Relaxed structures: BiTeBr on HfSe2

In the stack, the two sheets are strained by up to about 3% to share a cell.

The stack (Bi3Br3Hf4Se8Te3), relaxed in r2SCAN+rVV10:
21
Lattice="7.4594 0 0 -3.7297 6.46 0 0 0 24.1096" pbc="T T F"
Se 0 2.155 6.99
Se 3.729 2.154 6.991
Se -1.864 5.383 6.988
Se 1.864 5.381 6.989
Hf -1.865 3.233 8.558
Hf 1.864 3.23 8.559
Hf -3.729 6.459 8.558
Hf 0 6.458 8.558
Se 1.867 1.069 10.12
Se 5.597 1.084 10.112
Se 0.001 4.307 10.133
Se 3.724 4.306 10.126
Br 1.549 2.336 13.543
Br -2.166 4.478 13.537
Br 5.278 0.154 13.55
Bi 0.31 0.169 15.361
Bi 4.039 2.325 15.362
Bi 0.31 4.476 15.352
Te 2.795 0.173 17.098
Te -0.935 2.321 17.098
Te 2.799 4.477 17.098
